Relaxed structures from a DFT study of a C dangling bond (backed by three Si) near the interface of SiO2 on the polar faces of 4H-SiC (model 3)

They can include metastable forms and reference structures, such as a clean host or a free molecule. Learned potentials proposed many of the starting structures, and made any amorphous part.

A periodic cell (C91H7O62Si119, net moment 1 μB), relaxed in HSE06:
279
Lattice="11.0972 0 0 -0.4268 11.089 0 -0.2774 0.1456 26.3739" pbc="T T T"
C 4.112 4.496 0.611
C 3.271 7.485 0.589
C 8.028 0.79 0.679
C 5.024 1.529 0.708
C 10.123 3.015 0.737
C 7.127 3.766 0.683
C 1.15 5.218 0.745
C 5.502 9.648 0.686
C 0.033 0.058 0.755
C 1.952 2.181 0.754
C 9.286 5.968 0.793
C 6.306 6.712 0.768
C 8.505 8.981 0.82
C 2.409 10.416 0.838
C 0.331 8.175 0.958
Si 3.708 2.752 1.245
Si 9.766 1.267 1.283
Si 6.732 2.029 1.316
Si 0.722 3.496 1.344
Si 8.84 4.244 1.326
Si 5.84 4.983 1.308
Si 2.859 5.742 1.27
Si 5.007 7.943 1.307
Si 4.184 10.888 1.289
Si -0.115 6.441 1.366
Si 8.023 7.207 1.355
Si 2.043 8.666 1.381
Si 10.212 9.462 1.417
Si 7.169 10.184 1.372
Si 1.621 0.545 1.628
C 9.725 1.278 3.205
C 6.723 2.023 3.203
C 3.717 2.762 3.17
C 0.743 3.498 3.234
C 8.849 4.238 3.219
C 5.853 4.981 3.197
C 2.88 5.732 3.18
C 8.012 7.217 3.236
C 5.006 7.943 3.202
C 7.161 10.164 3.244
C 4.165 10.89 3.202
C -0.103 6.455 3.26
C 2.044 8.67 3.274
C 10.168 9.433 3.299
C 1.611 0.544 3.417
Si 6.297 0.3 3.849
Si 8.434 2.511 3.839
Si 5.432 3.257 3.821
Si 2.454 4.003 3.83
Si 7.571 5.476 3.839
Si 4.579 6.217 3.833
Si 3.341 1.049 3.889
Si 0.307 1.794 3.909
Si 10.559 4.732 3.865
Si 1.607 6.945 3.872
Si 9.722 7.697 3.881
Si 6.719 8.433 3.851
Si 3.745 9.172 3.869
Si 0.765 9.887 3.949
Si 8.871 10.658 3.88
C 6.298 0.295 5.741
C 8.434 2.513 5.735
C 5.439 3.257 5.719
C 2.46 4.002 5.732
C 7.575 5.476 5.733
C 4.584 6.218 5.728
C 6.719 8.428 5.742
C 3.327 1.046 5.773
C 0.318 1.788 5.787
C 10.569 4.739 5.756
C 1.609 6.952 5.763
C 9.718 7.696 5.77
C 3.74 9.175 5.76
C 0.759 9.902 5.821
C 8.865 10.649 5.769
Si 6.721 2.023 6.348
Si 5.863 4.984 6.347
Si 1.609 0.554 6.405
Si 9.71 1.286 6.384
Si 3.739 2.775 6.368
Si 0.756 3.514 6.385
Si 8.861 4.244 6.356
Si 2.885 5.722 6.374
Si -0.097 6.465 6.387
Si 8.006 7.201 6.366
Si 5.013 7.936 6.372
Si 2.04 8.67 6.41
Si 10.141 9.416 6.412
Si 7.153 10.149 6.371
Si 4.17 10.895 6.384
C 6.719 2.019 8.229
C 3.732 2.773 8.248
C 8.871 4.249 8.235
C 5.861 4.986 8.232
C 8.013 7.203 8.248
C 1.604 0.555 8.296
C 9.715 1.281 8.257
C 0.761 3.514 8.272
C 2.882 5.725 8.263
C -0.091 6.476 8.276
C 5.009 7.933 8.258
C 2.035 8.675 8.297
C 10.144 9.42 8.301
C 7.155 10.14 8.256
C 4.162 10.892 8.263
Si 7.155 3.754 8.83
Si 10.988 0.058 8.928
Si 8.007 0.782 8.858
Si 5.002 1.537 8.868
Si 2.04 2.284 8.917
Si 10.146 3.004 8.871
Si 4.151 4.49 8.884
Si 1.18 5.24 8.91
Si 9.299 5.98 8.877
Si 6.307 6.713 8.863
Si 3.305 7.439 8.92
Si 0.329 8.197 8.944
Si 8.442 8.915 8.918
Si 5.443 9.657 8.882
Si 2.457 10.403 8.915
C 8.001 0.77 10.727
C 4.991 1.536 10.749
C 10.147 2.993 10.747
C 7.16 3.756 10.691
C 6.317 6.716 10.738
C 10.981 0.067 10.836
C 2.044 2.291 10.822
C 4.143 4.491 10.775
C 1.175 5.244 10.807
C 9.318 5.985 10.759
C 3.297 7.434 10.827
C 8.454 8.905 10.828
C 5.441 9.651 10.764
C 2.453 10.408 10.807
C 0.335 8.212 10.861
Si 6.72 2.022 11.272
Si 8.879 4.248 11.3
Si 5.872 4.987 11.295
Si 1.605 0.562 11.433
Si 9.664 1.295 11.42
Si 0.737 3.519 11.405
Si 8.022 7.159 11.428
Si 5.022 7.919 11.383
Si 7.153 10.139 11.379
Si 4.17 10.893 11.385
Si 3.76 2.781 11.463
Si 2.87 5.704 11.47
Si -0.087 6.481 11.458
Si 2.049 8.699 11.488
Si 10.148 9.44 11.509
C 6.715 2.001 13.079
C 8.908 4.26 13.12
C 5.855 4.992 13.108
C 1.605 0.597 13.314
C 9.608 1.308 13.344
C 0.707 3.526 13.283
C 5.028 7.885 13.254
C 7.14 10.114 13.251
C 4.191 10.889 13.267
C 3.795 2.788 13.441
C 2.863 5.682 13.427
C -0.062 6.495 13.375
C 8.027 7.11 13.352
C 2.082 8.73 13.422
C 10.155 9.467 13.468
Si 6.325 0.338 13.761
Si 0.237 1.804 13.831
Si 8.28 2.662 13.843
Si 6.741 8.355 13.829
Si 3.36 1.03 13.909
Si 5.65 3.307 13.873
Si 10.512 4.768 13.879
Si 7.535 5.269 13.864
Si 4.632 6.143 13.852
Si 2.388 3.92 14.03
Si 1.65 7.004 14.028
Si 9.713 7.69 14.003
Si 3.858 9.166 13.954
Si 8.777 10.667 13.986
Si 0.807 10.002 14.059
C 7.162 3.736 15.085
O 6.454 0.561 15.376
O 0.088 1.877 15.441
O 3.42 0.849 15.531
O 10.207 4.842 15.509
O 4.856 5.937 15.461
H 9.693 7.661 15.484
O 6.711 8.251 15.453
O 4.236 9.143 15.583
O 8.459 10.681 15.619
O 2.047 3.642 15.66
O 1.769 7.206 15.665
O 1.012 10.255 15.703
H 7.165 3.73 16.17
Si 7.112 11.101 16.438
Si 1.01 2.658 16.505
Si 5.557 8.741 16.475
Si 2.394 0.178 16.584
Si 10.515 4.894 17.094
Si 4.712 6.045 17.056
Si 1.865 6.766 17.219
O 1.7 1.458 17.321
O 6.305 9.946 17.259
O 7.911 1.193 17.454
O 0.003 3.44 17.497
O 0.593 5.88 17.49
O 3.179 5.885 17.474
O 5.222 7.527 17.486
O 5.504 4.853 17.782
O 2.714 10.545 17.806
O 9.332 5.501 18.023
O 1.83 7.856 18.412
Si 7.606 1.659 18.948
O 7.04 3.17 18.989
Si 5.733 4.098 19.189
Si 9.631 6.28 19.442
O 10.52 7.651 19.425
Si 2.584 10.539 19.419
O 4.477 3.175 19.624
O 6.533 0.68 19.676
Si 0.921 8.222 19.715
O 8.999 1.589 19.77
O 1.165 9.832 19.832
O 3.837 9.625 19.91
O 8.181 6.701 19.994
O 3.067 0.945 20.056
O 6.003 5.218 20.316
O 10.408 5.186 20.364
O 5.878 7.868 20.502
Si 3.852 2.184 20.754
Si 6.78 6.557 20.771
Si 4.782 8.938 21.027
O 1.373 7.628 21.162
Si 6.283 0.602 21.286
Si 9.06 1.672 21.376
O 5.031 1.541 21.661
O 2.934 3.057 21.749
O 5.591 10.161 21.735
O 9.444 3.164 21.805
Si 10.36 4.484 21.816
O 10.118 0.635 22.005
O 7.606 1.239 21.966
O 3.821 8.137 22.037
O 2.802 5.705 22.092
O 7.117 6.377 22.347
Si 2.479 7.282 22.293
O 0.705 4.147 22.428
Si 2.304 4.259 22.618
O 9.633 5.52 22.796
O 8.766 9.623 23.278
Si 8.245 5.985 23.424
Si 9.503 11.053 23.454
O 2.033 7.6 23.853
O -0.126 11.049 24.122
O 2.704 4.191 24.202
O 8.66 7.264 24.296
Si 8.077 8.731 24.437
O 9.017 0.814 24.47
O 7.733 4.92 24.495
O 6.47 8.633 24.544
O 5.263 4.109 24.626
O 7.149 2.433 24.675
O 3.974 9.102 24.696
O 5.949 11.11 24.685
O 4.075 6.397 24.771
Si 3.907 4.816 25.115
Si 3.171 7.728 25.052
Si 7.587 0.992 25.2
Si 6.747 3.875 25.204
Si 5.39 9.675 25.206
Si 0.822 0.392 25.576
O 1.367 1.962 25.73
O 8.566 9.403 25.813
O 1.74 10.548 25.805
H 4.753 1.657 25.984
H 9.881 3.182 26.014
H 0.82 5.352 26.022
H 6.048 6.859 26.048
H 9.035 6.133 26.078

A periodic cell (C91H7O62Si119, charge -1), relaxed in HSE06:
279
Lattice="11.0972 0 0 -0.4268 11.089 0 -0.2774 0.1456 26.3739" pbc="T T T"
C 4.115 4.493 0.615
C 3.269 7.483 0.604
C 8.028 0.785 0.689
C 5.024 1.521 0.717
C 10.123 3.01 0.748
C 7.132 3.765 0.69
C 5.506 9.64 0.692
C 0.035 0.05 0.76
C 1.946 2.184 0.758
C 1.147 5.221 0.758
C 9.295 5.969 0.805
C 6.305 6.71 0.773
C 0.331 8.171 0.789
C 8.507 8.984 0.827
C 2.41 10.411 0.841
Si 3.704 2.748 1.241
Si 9.775 1.255 1.286
Si 6.733 2.026 1.319
Si 0.721 3.506 1.349
Si 8.852 4.251 1.331
Si 5.842 4.983 1.31
Si 2.851 5.746 1.27
Si -0.092 6.521 1.336
Si 8.031 7.207 1.349
Si 4.996 7.938 1.311
Si 1.958 8.643 1.339
Si 4.176 10.876 1.295
Si 10.271 9.394 1.377
Si 7.175 10.176 1.385
Si 1.62 0.537 1.627
C 9.724 1.276 3.211
C 6.723 2.022 3.209
C 3.716 2.761 3.172
C 0.741 3.498 3.243
C 8.849 4.236 3.227
C 5.854 4.981 3.202
C 2.88 5.732 3.185
C 8.012 7.218 3.238
C 5.006 7.942 3.209
C 4.167 10.888 3.211
C -0.105 6.449 3.261
C 2.047 8.674 3.267
C 10.163 9.433 3.291
C 7.159 10.165 3.256
C 1.609 0.543 3.421
Si 8.437 2.51 3.837
Si 5.431 3.256 3.818
Si 2.452 4.005 3.827
Si 7.574 5.478 3.835
Si 4.576 6.218 3.83
Si 6.72 8.431 3.849
Si 6.296 0.298 3.851
Si 3.338 1.046 3.885
Si 0.307 1.792 3.906
Si 10.563 4.743 3.861
Si 1.598 6.954 3.858
Si 9.732 7.698 3.869
Si 3.733 9.167 3.861
Si 0.76 9.876 3.935
Si 8.88 10.648 3.873
C 6.298 0.295 5.747
C 8.434 2.512 5.74
C 5.439 3.256 5.722
C 2.46 4.001 5.736
C 7.575 5.476 5.737
C 4.584 6.217 5.732
C 6.72 8.428 5.747
C 3.327 1.045 5.776
C 0.318 1.787 5.791
C 10.569 4.736 5.762
C 1.61 6.952 5.764
C 9.717 7.695 5.772
C 3.741 9.174 5.764
C 0.759 9.901 5.82
C 8.864 10.65 5.772
Si 6.721 2.023 6.346
Si 5.864 4.985 6.343
Si 1.608 0.55 6.397
Si 9.71 1.284 6.38
Si 3.738 2.774 6.364
Si 0.754 3.514 6.381
Si 8.862 4.243 6.352
Si 2.883 5.723 6.368
Si -0.097 6.465 6.379
Si 8.008 7.201 6.361
Si 5.013 7.937 6.367
Si 2.039 8.669 6.401
Si 10.141 9.415 6.404
Si 7.155 10.149 6.367
Si 4.17 10.893 6.38
C 6.72 2.019 8.233
C 3.733 2.772 8.25
C 8.87 4.248 8.239
C 5.862 4.985 8.235
C 1.605 0.554 8.298
C 9.716 1.28 8.26
C 0.762 3.513 8.275
C 2.882 5.724 8.265
C -0.09 6.476 8.277
C 8.013 7.203 8.25
C 5.009 7.933 8.261
C 2.035 8.675 8.298
C 10.144 9.42 8.302
C 7.155 10.139 8.259
C 4.162 10.892 8.266
Si 7.155 3.753 8.828
Si 10.989 0.057 8.924
Si 8.008 0.781 8.855
Si 5.002 1.537 8.865
Si 2.04 2.283 8.913
Si 10.146 3.004 8.868
Si 4.151 4.489 8.88
Si 1.18 5.24 8.905
Si 9.3 5.98 8.873
Si 6.308 6.712 8.86
Si 3.305 7.439 8.915
Si 0.329 8.196 8.938
Si 8.443 8.915 8.913
Si 5.444 9.657 8.879
Si 2.457 10.402 8.911
C 8.002 0.769 10.729
C 10.148 2.993 10.749
C 7.161 3.755 10.693
C 6.317 6.716 10.74
C -0.115 0.067 10.838
C 4.992 1.536 10.751
C 2.045 2.29 10.824
C 4.143 4.49 10.776
C 1.175 5.244 10.808
C 9.318 5.985 10.76
C 3.297 7.434 10.829
C 8.455 8.905 10.83
C 5.442 9.65 10.766
C 2.454 10.408 10.809
C 0.336 8.212 10.862
Si 6.721 2.022 11.27
Si 8.88 4.248 11.298
Si 5.873 4.987 11.293
Si 1.606 0.561 11.43
Si 9.665 1.294 11.417
Si 0.738 3.518 11.402
Si 8.023 7.159 11.425
Si 5.023 7.919 11.38
Si 7.154 10.139 11.377
Si 4.171 10.893 11.383
Si 3.76 2.781 11.46
Si 2.871 5.704 11.466
Si -0.087 6.481 11.454
Si 2.049 8.699 11.485
Si 10.149 9.439 11.506
C 6.716 2.001 13.08
C 8.909 4.26 13.12
C 5.856 4.992 13.108
C 1.607 0.597 13.315
C 9.609 1.308 13.345
C 0.708 3.526 13.284
C 5.029 7.885 13.255
C 7.141 10.114 13.253
C 4.192 10.889 13.269
C 3.796 2.788 13.442
C 2.864 5.682 13.429
C -0.061 6.495 13.376
C 8.028 7.11 13.352
C 2.083 8.729 13.423
C 10.156 9.467 13.469
Si 6.327 0.339 13.762
Si 0.238 1.803 13.829
Si 8.282 2.661 13.842
Si 4.634 6.143 13.85
Si 6.742 8.355 13.828
Si 3.361 1.03 13.908
Si 5.65 3.307 13.872
Si 10.513 4.768 13.879
Si 7.536 5.269 13.863
Si 2.389 3.919 14.028
Si 1.651 7.004 14.027
Si 9.715 7.689 14.002
Si 3.859 9.166 13.952
Si 8.778 10.667 13.986
Si 0.808 10.001 14.058
C 7.163 3.735 15.085
O 6.458 0.564 15.378
O 0.089 1.875 15.441
O 3.422 0.849 15.531
O 10.208 4.841 15.511
O 4.858 5.939 15.461
H 9.696 7.659 15.484
O 6.713 8.252 15.453
O 4.237 9.143 15.583
O 8.462 10.681 15.621
O 2.049 3.64 15.661
O 1.771 7.206 15.665
O 1.014 10.254 15.704
H 7.165 3.729 16.17
Si 7.116 11.103 16.441
Si 1.012 2.656 16.504
Si 5.559 8.742 16.474
Si 2.397 0.176 16.584
Si 10.518 4.892 17.095
Si 4.716 6.046 17.055
Si 1.867 6.766 17.218
O 1.702 1.456 17.32
O 6.306 9.947 17.259
O 7.919 1.188 17.463
O 0.005 3.437 17.497
O 0.6 5.873 17.489
O 3.182 5.886 17.474
O 5.225 7.529 17.486
O 5.506 4.854 17.781
O 2.717 10.543 17.805
O 9.338 5.501 18.026
O 1.83 7.856 18.409
Si 7.612 1.661 18.956
O 7.044 3.172 18.982
Si 5.736 4.098 19.188
O 10.525 7.647 19.427
Si 2.591 10.536 19.419
Si 9.635 6.275 19.45
O 4.481 3.173 19.619
O 6.534 0.685 19.678
Si 0.927 8.218 19.72
O 9.002 1.599 19.782
O 1.171 9.829 19.829
O 3.845 9.624 19.907
O 3.07 0.945 20.048
O 8.184 6.697 19.996
O 6.004 5.22 20.313
O 10.412 5.178 20.365
O 5.887 7.868 20.507
Si 3.849 2.186 20.752
Si 6.785 6.554 20.782
Si 4.787 8.937 21.032
O 1.384 7.623 21.16
Si 6.283 0.607 21.29
Si 9.061 1.677 21.392
O 5.024 1.541 21.658
O 2.926 3.062 21.734
O 5.595 10.165 21.73
O 9.449 3.17 21.817
Si 10.364 4.492 21.829
O 10.106 0.628 22.012
O 7.597 1.259 21.966
O 3.823 8.137 22.032
O 2.806 5.704 22.088
Si 2.483 7.281 22.306
O 0.71 4.152 22.433
O 7.121 6.362 22.352
Si 2.311 4.261 22.625
O 9.64 5.546 22.788
O 8.752 9.624 23.286
Si 8.25 5.984 23.44
Si 9.498 11.051 23.473
O 2.026 7.604 23.848
O -0.129 11.065 24.126
O 2.724 4.178 24.197
O 8.633 7.267 24.312
Si 8.047 8.736 24.443
O 9.002 0.832 24.46
O 7.765 4.882 24.483
O 6.436 8.618 24.504
O 5.28 4.145 24.624
O 7.113 2.415 24.69
O 3.953 9.102 24.705
O 5.945 11.095 24.687
O 4.05 6.403 24.768
Si 3.912 4.825 25.124
Si 3.143 7.733 25.077
Si 7.578 0.979 25.215
Si 6.753 3.87 25.214
Si 5.379 9.662 25.21
Si 0.822 0.4 25.587
O 1.337 1.987 25.732
O 8.468 9.455 25.81
O 1.778 10.616 25.8
H 4.754 1.645 25.993
H 9.885 3.181 26.025
H 0.817 5.364 26.035
H 9.05 6.139 26.091
H 6.04 6.859 26.053

A periodic cell (C91H7O62Si119, charge +1), relaxed in HSE06:
279
Lattice="11.0972 0 0 -0.4268 11.089 0 -0.2774 0.1456 26.3739" pbc="T T T"
C 4.11 4.495 0.609
C 3.271 7.48 0.579
C 8.028 0.791 0.67
C 5.024 1.531 0.702
C 1.957 2.178 0.75
C 10.125 3.015 0.727
C 7.122 3.765 0.676
C 1.155 5.214 0.736
C 5.501 9.651 0.682
C 0.039 0.058 0.752
C 9.279 5.967 0.783
C 6.307 6.71 0.764
C 8.51 8.973 0.818
C 2.41 10.417 0.837
Si 3.711 2.754 1.246
C 0.336 8.166 1.153
Si 9.759 1.272 1.278
Si 6.731 2.03 1.312
Si 0.723 3.486 1.339
Si 8.832 4.234 1.319
Si 5.838 4.981 1.307
Si 2.866 5.738 1.271
Si 5.016 7.945 1.302
Si 4.191 10.895 1.286
Si -0.129 6.384 1.37
Si 8.018 7.204 1.36
Si 2.102 8.674 1.4
Si 10.178 9.501 1.442
Si 7.167 10.188 1.362
Si 1.624 0.548 1.631
C 9.725 1.279 3.198
C 6.723 2.024 3.198
C 3.717 2.763 3.167
C 0.744 3.498 3.226
C 8.847 4.239 3.21
C 5.852 4.982 3.193
C 2.879 5.733 3.176
C 8.012 7.216 3.235
C 5.005 7.943 3.196
C 7.163 10.163 3.234
C 4.164 10.892 3.197
C -0.1 6.473 3.267
C 2.033 8.667 3.29
C 10.174 9.43 3.32
C 1.612 0.545 3.416
Si 6.298 0.302 3.849
Si 8.431 2.511 3.839
Si 5.432 3.257 3.823
Si 2.457 4.001 3.833
Si 7.567 5.474 3.842
Si 4.581 6.216 3.836
Si 3.343 1.053 3.894
Si 0.306 1.794 3.912
Si 10.554 4.717 3.862
Si 1.617 6.938 3.887
Si 9.708 7.698 3.897
Si 6.719 8.435 3.853
Si 3.761 9.179 3.872
Si 8.859 10.67 3.885
Si 0.768 9.899 3.968
C 6.298 0.295 5.736
C 8.434 2.514 5.73
C 5.44 3.257 5.716
C 2.46 4.003 5.729
C 10.57 4.745 5.747
C 7.573 5.477 5.73
C 4.583 6.218 5.725
C 6.718 8.429 5.739
C 3.327 1.048 5.771
C 0.318 1.791 5.784
C 1.609 6.952 5.767
C 9.716 7.697 5.774
C 3.736 9.175 5.756
C 0.759 9.904 5.827
C 8.865 10.65 5.766
Si 1.61 0.559 6.414
Si 9.711 1.29 6.388
Si 6.721 2.024 6.351
Si 3.74 2.776 6.372
Si 0.759 3.516 6.388
Si 8.857 4.245 6.358
Si 5.862 4.984 6.351
Si 2.888 5.72 6.381
Si -0.098 6.467 6.396
Si 8.001 7.2 6.373
Si 5.012 7.934 6.375
Si 2.04 8.671 6.42
Si 10.139 9.419 6.423
Si 7.15 10.149 6.376
Si 4.17 10.899 6.388
C 6.719 2.019 8.226
C 3.732 2.775 8.246
C 8.871 4.25 8.231
C 5.86 4.987 8.23
C 8.012 7.204 8.247
C 1.603 0.557 8.297
C 9.715 1.282 8.255
C 0.76 3.517 8.268
C 2.881 5.726 8.262
C -0.091 6.477 8.276
C 5.007 7.934 8.255
C 2.034 8.676 8.298
C 10.143 9.421 8.302
C 7.155 10.141 8.254
C 4.161 10.893 8.261
Si 7.154 3.754 8.832
Si 10.987 0.06 8.934
Si 8.006 0.783 8.861
Si 5.002 1.539 8.871
Si 2.04 2.286 8.921
Si 10.145 3.005 8.874
Si 4.151 4.49 8.889
Si 1.18 5.241 8.915
Si 9.297 5.981 8.881
Si 6.306 6.713 8.867
Si 3.305 7.439 8.926
Si 8.441 8.916 8.923
Si 5.443 9.658 8.885
Si 2.456 10.405 8.92
Si 0.328 8.198 8.95
C 8.001 0.77 10.726
C 4.991 1.537 10.748
C 10.147 2.994 10.746
C 7.16 3.757 10.688
C 6.315 6.717 10.737
C 10.98 0.068 10.836
C 2.043 2.293 10.822
C 4.142 4.492 10.774
C 1.174 5.245 10.806
C 9.317 5.986 10.758
C 3.296 7.435 10.827
C 8.453 8.906 10.828
C 5.44 9.651 10.763
C 2.452 10.409 10.806
C 0.334 8.213 10.861
Si 6.72 2.023 11.274
Si 8.878 4.249 11.303
Si 5.872 4.987 11.298
Si 1.604 0.564 11.436
Si 9.663 1.296 11.425
Si 0.736 3.52 11.408
Si 8.021 7.16 11.433
Si 5.021 7.92 11.387
Si 7.152 10.14 11.382
Si 4.169 10.894 11.388
Si 3.759 2.782 11.467
Si 2.87 5.705 11.475
Si -0.088 6.482 11.462
Si 2.048 8.701 11.492
Si 10.147 9.441 11.514
C 6.714 2.002 13.079
C 8.907 4.261 13.12
C 5.854 4.993 13.108
C 1.604 0.598 13.314
C 9.607 1.309 13.344
C 0.706 3.527 13.283
C 5.027 7.885 13.255
C 7.139 10.114 13.251
C 4.189 10.889 13.266
C 3.795 2.789 13.439
C 2.863 5.683 13.427
C -0.063 6.496 13.375
C 8.026 7.111 13.352
C 2.081 8.731 13.421
C 10.154 9.468 13.468
Si 6.324 0.338 13.762
Si 0.236 1.805 13.833
Si 8.279 2.662 13.845
Si 6.74 8.356 13.832
Si 3.359 1.031 13.911
Si 5.649 3.307 13.875
Si 10.511 4.769 13.882
Si 7.534 5.269 13.866
Si 4.632 6.143 13.855
Si 2.387 3.92 14.032
Si 1.649 7.005 14.03
Si 9.713 7.691 14.005
Si 3.857 9.167 13.956
Si 8.776 10.668 13.989
Si 0.806 10.003 14.062
C 7.161 3.736 15.086
O 6.45 0.56 15.373
O 0.086 1.881 15.442
O 3.42 0.849 15.531
O 10.204 4.842 15.509
O 4.855 5.933 15.463
H 9.693 7.662 15.486
O 6.71 8.252 15.454
O 4.234 9.143 15.582
O 8.456 10.682 15.619
O 2.047 3.643 15.659
O 1.771 7.208 15.664
O 1.012 10.257 15.703
H 7.164 3.729 16.17
Si 7.108 11.101 16.438
Si 1.01 2.66 16.507
Si 5.555 8.74 16.477
Si 2.393 0.18 16.585
Si 10.513 4.896 17.094
Si 4.71 6.043 17.059
Si 1.864 6.768 17.219
O 1.7 1.46 17.321
O 6.302 9.947 17.26
O 7.901 1.198 17.448
O 0.005 3.444 17.499
O 0.587 5.888 17.488
O 3.175 5.884 17.474
O 5.219 7.527 17.487
O 5.502 4.854 17.788
O 2.712 10.547 17.808
O 9.329 5.5 18.024
O 1.83 7.859 18.411
Si 7.599 1.657 18.943
O 7.037 3.168 18.998
Si 5.731 4.099 19.194
Si 9.627 6.286 19.437
O 10.517 7.656 19.423
Si 2.579 10.543 19.42
O 4.474 3.18 19.636
O 6.529 0.676 19.676
Si 0.917 8.227 19.709
O 8.996 1.576 19.76
O 1.16 9.836 19.834
O 3.829 9.628 19.915
O 8.178 6.711 19.988
O 3.067 0.947 20.063
O 6.005 5.219 20.324
O 10.398 5.197 20.372
O 5.87 7.872 20.492
Si 3.855 2.183 20.76
Si 6.777 6.566 20.76
Si 4.777 8.939 21.024
O 1.369 7.63 21.161
Si 6.284 0.596 21.284
Si 9.059 1.664 21.362
O 5.036 1.541 21.666
O 5.587 10.157 21.742
O 2.938 3.05 21.765
O 9.441 3.154 21.794
Si 10.352 4.476 21.81
O 10.128 0.637 21.998
O 7.614 1.219 21.969
O 3.822 8.134 22.041
O 2.8 5.701 22.093
O 7.118 6.404 22.342
Si 2.478 7.279 22.279
O 0.698 4.143 22.425
Si 2.295 4.256 22.612
O 9.619 5.486 22.815
O 8.788 9.615 23.276
Si 8.236 5.989 23.414
Si 9.513 11.052 23.439
O 2.04 7.592 23.853
O -0.116 11.042 24.117
O 2.682 4.202 24.208
O 8.682 7.258 24.294
Si 8.109 8.727 24.437
O 9.029 0.79 24.48
O 7.683 4.964 24.508
O 5.24 4.061 24.633
O 6.505 8.653 24.579
O 7.194 2.451 24.664
O 3.992 9.096 24.691
O 5.944 11.127 24.686
O 4.096 6.388 24.777
Si 3.19 7.72 25.029
Si 3.9 4.805 25.106
Si 7.595 1.001 25.185
Si 6.736 3.876 25.194
Si 5.4 9.687 25.201
Si 0.828 0.387 25.564
O 1.383 1.948 25.73
O 8.641 9.363 25.825
O 1.728 10.518 25.811
H 4.751 1.66 25.978
H 9.88 3.181 26.003
H 0.821 5.343 26.013
H 6.055 6.858 26.044
H 9.028 6.133 26.067
